Relaxed crystal structures

V3Fe5Zn2 (I4/mmm), relaxed in r2SCAN:
{"group": "I4/mmm", "cell": {"a": 3.942, "c": 17.743}, "sites": [["V", "2a", 0, 0, 0], ["V", "4e", 0, 0, 0.1753], ["Fe", "2b", 0, 0, 0.5], ["Fe", "8g", 0, 0.5, 0.0855], ["Zn", "4e", 0, 0, 0.3248]]}

V3Fe5Zn2 (P4mm), relaxed in r2SCAN:
{"group": "P4mm", "cell": {"a": 2.943, "c": 14.844}, "sites": [["Zn", "1a", 0, 0, 0], ["Zn", "1b", 0.5, 0.5, 0.1069], ["V", "1a", 0, 0, 0.2241], ["Fe", "1b", 0.5, 0.5, 0.3138], ["Fe", "1a", 0, 0, 0.4107], ["V", "1b", 0.5, 0.5, 0.5054], ["Fe", "1a", 0, 0, 0.6019], ["Fe", "1b", 0.5, 0.5, 0.695], ["Fe", "1a", 0, 0, 0.7906], ["V", "1b", 0.5, 0.5, 0.8815]]}

V3Fe5Zn2 (R-3m), relaxed in r2SCAN:
{"group": "R-3m", "cell": {"a": 4.149, "c": 25.471}, "sites": [["Fe", "3a", 0, 0, 0], ["Zn", "6c", 0, 0, 0.0998], ["Fe", "6c", 0, 0, 0.1981], ["V", "6c", 0, 0, 0.2972], ["Fe", "6c", 0, 0, 0.3965], ["V", "3b", 0, 0, 0.5]]}

V3Fe5Zn2 (Cmmm), relaxed in r2SCAN:
{"group": "Cmmm", "cell": {"a": 14.699, "b": 4.122, "c": 4.176}, "sites": [["Fe", "2a", 0, 0, 0], ["V", "2c", 0.5, 0, 0.5], ["Fe", "4g", 0.4027, 0, 0], ["Fe", "4h", 0.0953, 0, 0.5], ["V", "4g", 0.1909, 0, 0], ["Zn", "4h", 0.3024, 0, 0.5]]}

V3Fe5Zn2 (Cm), relaxed in r2SCAN:
{"group": "Cm", "cell": {"a": 4.165, "b": 8.646, "c": 21.027, "beta": 90.67}, "sites": [["V", "2a", 0, 0, 0], ["Fe", "4b", 0.001, 0.333, -0.0015], ["V", "2a", 0.5064, 0, 0.0967], ["Fe", "4b", 0.5067, 0.3331, 0.0957], ["V", "2a", 0.0124, 0, 0.1948], ["Fe", "4b", 0.0124, 0.3332, 0.1947], ["V", "2a", 0.5181, 0, 0.293], ["Fe", "4b", 0.5181, 0.3332, 0.2931], ["V", "2a", 0.0238, 0, 0.3915], ["Fe", "4b", 0.0238, 0.333, 0.3918], ["V", "2a", 0.5296, 0, 0.4896], ["Fe", "4b", 0.5296, 0.333, 0.4903], ["V", "2a", 0.0354, 0, 0.5868], ["Fe", "4b", 0.0354, 0.3324, 0.5885], ["Fe", "2a", 0.539, 0, 0.6834], ["V", "4b", 0.5403, 0.3362, 0.6862], ["Zn", "2a", 0.0683, 0, 0.7931], ["Zn", "4b", 0.0667, 0.3368, 0.7864], ["Zn", "2a", 0.4676, 0, 0.898], ["Zn", "4b", 0.4648, 0.3293, 0.8961]]}

V3Fe5Zn2 (Pmma), relaxed in r2SCAN:
{"group": "Pmma", "cell": {"a": 4.127, "b": 4.138, "c": 29.871}, "sites": [["V", "2e", 0.25, 0, 0.0273], ["Zn", "2f", 0.25, 0.5, 0.9722], ["Zn", "2e", 0.25, 0, 0.9165], ["Zn", "2f", 0.25, 0.5, 0.0856], ["V", "2e", 0.25, 0, 0.1435], ["Zn", "2f", 0.25, 0.5, 0.8597], ["Fe", "2e", 0.25, 0, 0.81], ["Fe", "2f", 0.25, 0.5, 0.1898], ["Fe", "2e", 0.25, 0, 0.2386], ["Fe", "2f", 0.25, 0.5, 0.7631], ["V", "2e", 0.25, 0, 0.7148], ["V", "2f", 0.25, 0.5, 0.2852], ["Fe", "2e", 0.25, 0, 0.3335], ["Fe", "2f", 0.25, 0.5, 0.6671], ["Fe", "2e", 0.25, 0, 0.6193], ["Fe", "2f", 0.25, 0.5, 0.3807], ["V", "2e", 0.25, 0, 0.4286], ["V", "2f", 0.25, 0.5, 0.5717], ["Fe", "2e", 0.25, 0, 0.5239], ["Fe", "2f", 0.25, 0.5, 0.4762]]}

V3Fe5Zn2 (P4/mmm), relaxed in r2SCAN:
{"group": "P4/mmm", "cell": {"a": 4.121, "c": 60.01}, "sites": [["Zn", "2f", 0, 0.5, 0], ["V", "2g", 0, 0, 0.0287], ["Zn", "2h", 0.5, 0.5, 0.0285], ["Zn", "4i", 0, 0.5, 0.0572], ["V", "2g", 0, 0, 0.0857], ["Zn", "2h", 0.5, 0.5, 0.0863], ["Zn", "4i", 0, 0.5, 0.1145], ["V", "2g", 0, 0, 0.1435], ["Zn", "2h", 0.5, 0.5, 0.1424], ["Fe", "4i", 0, 0.5, 0.1668], ["Fe", "2g", 0, 0, 0.1911], ["Fe", "2h", 0.5, 0.5, 0.1903], ["V", "4i", 0, 0.5, 0.2143], ["Fe", "2g", 0, 0, 0.2384], ["Fe", "2h", 0.5, 0.5, 0.2381], ["Fe", "4i", 0, 0.5, 0.2619], ["V", "2g", 0, 0, 0.2858], ["V", "2h", 0.5, 0.5, 0.2857], ["Fe", "4i", 0, 0.5, 0.3096], ["Fe", "2g", 0, 0, 0.3334], ["Fe", "2h", 0.5, 0.5, 0.3333], ["V", "4i", 0, 0.5, 0.3572], ["Fe", "2g", 0, 0, 0.381], ["Fe", "2h", 0.5, 0.5, 0.381], ["Fe", "4i", 0, 0.5, 0.4048], ["V", "2g", 0, 0, 0.4286], ["V", "2h", 0.5, 0.5, 0.4286], ["Fe", "4i", 0, 0.5, 0.4524], ["Fe", "2g", 0, 0, 0.4762], ["Fe", "2h", 0.5, 0.5, 0.4762], ["V", "2e", 0, 0.5, 0.5]]}

V3Fe5Zn2 (R3m), relaxed in r2SCAN:
{"group": "R3m", "cell": {"a": 4.137, "c": 25.688}, "sites": [["V", "3a", 0, 0, 0.997], ["V", "3a", 0, 0, 0.1075], ["V", "3a", 0, 0, 0.2071], ["Fe", "3a", 0, 0, 0.3026], ["Zn", "3a", 0, 0, 0.4026], ["Fe", "3a", 0, 0, 0.5061], ["Fe", "3a", 0, 0, 0.6026], ["Zn", "3a", 0, 0, 0.7056], ["Fe", "3a", 0, 0, 0.8056], ["Fe", "3a", 0, 0, 0.9031]]}

V3Fe5Zn2 (P4/nmm), relaxed in r2SCAN:
{"group": "P4/nmm", "origin": 2, "cell": {"a": 2.964, "c": 29.033}, "sites": [["Zn", "2c", 0.25, 0.25, 0.0284], ["Zn", "2c", 0.25, 0.25, 0.918], ["V", "2c", 0.25, 0.25, 0.138], ["Fe", "2c", 0.25, 0.25, 0.8166], ["Fe", "2c", 0.25, 0.25, 0.233], ["V", "2c", 0.25, 0.25, 0.719], ["Fe", "2c", 0.25, 0.25, 0.3299], ["Fe", "2c", 0.25, 0.25, 0.6215], ["V", "2c", 0.25, 0.25, 0.427], ["Fe", "2c", 0.25, 0.25, 0.5243]]}

V3Fe5Zn2 (P4/mmm), relaxed in r2SCAN:
{"group": "P4/mmm", "cell": {"a": 2.958, "c": 43.847}, "sites": [["Fe", "1a", 0, 0, 0], ["Fe", "2h", 0.5, 0.5, 0.0315], ["V", "2g", 0, 0, 0.0639], ["Fe", "2h", 0.5, 0.5, 0.0959], ["Fe", "2g", 0, 0, 0.1286], ["V", "2h", 0.5, 0.5, 0.1588], ["Zn", "2g", 0, 0, 0.197], ["Zn", "2h", 0.5, 0.5, 0.2335], ["Zn", "2g", 0, 0, 0.27], ["V", "2h", 0.5, 0.5, 0.3083], ["Fe", "2g", 0, 0, 0.3385], ["Fe", "2h", 0.5, 0.5, 0.3713], ["V", "2g", 0, 0, 0.4032], ["Fe", "2h", 0.5, 0.5, 0.4356], ["Fe", "2g", 0, 0, 0.4678], ["V", "1d", 0.5, 0.5, 0.5]]}

V3Fe5Zn2 (P4mm), relaxed in r2SCAN:
{"group": "P4mm", "cell": {"a": 2.952, "c": 28.911}, "sites": [["V", "1a", 0, 0, 0], ["V", "1a", 0, 0, 0.1016], ["V", "1a", 0, 0, 0.3959], ["V", "1b", 0.5, 0.5, 0.2484], ["V", "1b", 0.5, 0.5, 0.6473], ["V", "1b", 0.5, 0.5, 0.749], ["Fe", "1a", 0, 0, 0.1994], ["Fe", "1a", 0, 0, 0.2974], ["Fe", "1a", 0, 0, 0.6022], ["Fe", "1a", 0, 0, 0.6982], ["Fe", "1a", 0, 0, 0.7943], ["Fe", "1b", 0.5, 0.5, 0.0525], ["Fe", "1b", 0.5, 0.5, 0.1509], ["Fe", "1b", 0.5, 0.5, 0.3454], ["Fe", "1b", 0.5, 0.5, 0.4419], ["Fe", "1b", 0.5, 0.5, 0.9547], ["Zn", "1a", 0, 0, 0.4937], ["Zn", "1a", 0, 0, 0.9026], ["Zn", "1b", 0.5, 0.5, 0.55], ["Zn", "1b", 0.5, 0.5, 0.8463]]}
